Relaxed structures: Ge3As2P

In Ge3As2P, a fraction x of the P atoms was replaced by Sb. Every composition used one cell of 12 atoms with 2 of these sites, and the atoms and the lattice relaxed.

Ge3As2P (C2/m), relaxed in HSE06+D3 (VASP):
{"group": "C2/m", "cell": {"a": 16.064, "b": 3.718, "c": 9.584, "beta": 104.33}, "sites": [["As", "4i", 0.0352, 0, 0.3317], ["As", "4i", 0.1564, 0.5, 0.045], ["Ge", "4i", 0.0682, 0, 0.0925], ["Ge", "4i", 0.1314, 0.5, 0.4245], ["Ge", "4i", 0.2439, 0.5, 0.292], ["P", "4i", 0.163, 0.5, 0.6752]]}

Ge3As2P (C2/m), relaxed in rev-vdW-DF2 (Quantum ESPRESSO):
{"group": "C2/m", "cell": {"a": 15.367, "b": 3.8, "c": 9.444, "beta": 100.65}, "sites": [["As", "4i", 0.0292, 0, 0.3371], ["As", "4i", 0.1633, 0.5, 0.0386], ["Ge", "4i", 0.0692, 0, 0.0906], ["Ge", "4i", 0.1281, 0.5, 0.4279], ["Ge", "4i", 0.2493, 0.5, 0.2879], ["P", "4i", 0.1537, 0.5, 0.683]]}

Ge3As2P (C2/m), relaxed in r2SCAN+D3(BJ) (VASP):
{"group": "C2/m", "cell": {"a": 15.689, "b": 3.734, "c": 9.48, "beta": 102.75}, "sites": [["As", "4i", 0.0324, 0, 0.3334], ["As", "4i", 0.1592, 0.5, 0.0425], ["Ge", "4i", 0.0685, 0, 0.0914], ["Ge", "4i", 0.1295, 0.5, 0.4256], ["Ge", "4i", 0.2456, 0.5, 0.2904], ["P", "4i", 0.1598, 0.5, 0.6778]]}

Ge6As4SbP (Cm), relaxed in rev-vdW-DF2 (Quantum ESPRESSO):
{"group": "Cm", "cell": {"a": 15.652, "b": 3.88, "c": 9.615, "beta": 100.35}, "sites": [["As", "2a", 0.0274, 0, 0.3196], ["As", "2a", 0.1692, 0.5, 0.0443], ["As", "2a", 0.3485, 0, 0.9631], ["As", "2a", 0.4654, 0.5, 0.6548], ["Ge", "2a", 0.0745, 0, 0.0827], ["Ge", "2a", 0.1206, 0.5, 0.4177], ["Ge", "2a", 0.2462, 0.5, 0.2939], ["Ge", "2a", 0.2585, 0, 0.7241], ["Ge", "2a", 0.3687, 0, 0.5712], ["Ge", "2a", 0.4377, 0.5, 0.9049], ["P", "2a", 0.3403, 0, 0.3216], ["Sb", "2a", 0.1431, 0.5, 0.702]]}

Ge6As4SbP (Cm), relaxed in r2SCAN+D3(BJ) (VASP):
{"group": "Cm", "cell": {"a": 15.879, "b": 3.817, "c": 9.624, "beta": 102.16}, "sites": [["As", "2a", 0.0301, 0, 0.3144], ["As", "2a", 0.1671, 0.5, 0.0474], ["As", "2a", 0.3532, 0, 0.96], ["As", "2a", 0.4625, 0.5, 0.6566], ["Ge", "2a", 0.0749, 0, 0.082], ["Ge", "2a", 0.1213, 0.5, 0.4155], ["Ge", "2a", 0.2433, 0.5, 0.2966], ["Ge", "2a", 0.2603, 0, 0.7234], ["Ge", "2a", 0.3667, 0, 0.5746], ["Ge", "2a", 0.4392, 0.5, 0.9033], ["P", "2a", 0.3351, 0, 0.3277], ["Sb", "2a", 0.1464, 0.5, 0.6985]]}

Ge3As2Sb (C2/m), relaxed in rev-vdW-DF2 (Quantum ESPRESSO):
{"group": "C2/m", "cell": {"a": 15.789, "b": 3.97, "c": 9.736, "beta": 99.15}, "sites": [["As", "4i", 0.0319, 0, 0.3292], ["As", "4i", 0.1588, 0.5, 0.0407], ["Ge", "4i", 0.0678, 0, 0.0863], ["Ge", "4i", 0.1235, 0.5, 0.4196], ["Ge", "4i", 0.2407, 0.5, 0.2803], ["Sb", "4i", 0.1466, 0.5, 0.7002]]}

Ge3As2Sb (C2/m), relaxed in r2SCAN+D3(BJ) (VASP):
{"group": "C2/m", "cell": {"a": 15.964, "b": 3.908, "c": 9.726, "beta": 100.88}, "sites": [["As", "4i", 0.035, 0, 0.3267], ["As", "4i", 0.1557, 0.5, 0.0433], ["Ge", "4i", 0.0673, 0, 0.087], ["Ge", "4i", 0.1257, 0.5, 0.417], ["Ge", "4i", 0.2394, 0.5, 0.2813], ["Sb", "4i", 0.1494, 0.5, 0.6957]]}
